Relaxed structures from a DFT study of gaseous HfF(OH)3; name: fluorotrihydroxohafnium

They can include metastable forms and fragments. An ion may have rearranged or come apart. Learned potentials proposed many of the starting structures.

The neutral form of HfF(OH)3 (1 F, 3 H, 1 Hf and 3 O atoms, singlet), relaxed in ωB97X-D3(BJ):
8
pbc="F F F"
Hf -0.02 -0.337 -0.115
F -0.152 -2.158 -0.736
O -0.21 0.83 -1.636
H -0.106 1.471 -2.33
O -1.432 -0.027 1.16
H -2.208 0.254 1.633
O 1.704 -0.099 0.713
H 2.424 0.067 1.312

The cation of HfF(OH)3 (1 F, 3 H, 1 Hf and 3 O atoms, charge +1, doublet), relaxed in ωB97X-D3(BJ):
8
pbc="F F F"
Hf -0.377 -0.527 -0.04
F -0.894 -2.063 -0.996
O 0.026 1.049 -1.233
H 0.245 1.99 -1.155
O -1.24 -0.187 1.588
H -1.72 -0.098 2.413
O 1.591 -0.048 -0.001
H 2.369 -0.116 -0.576
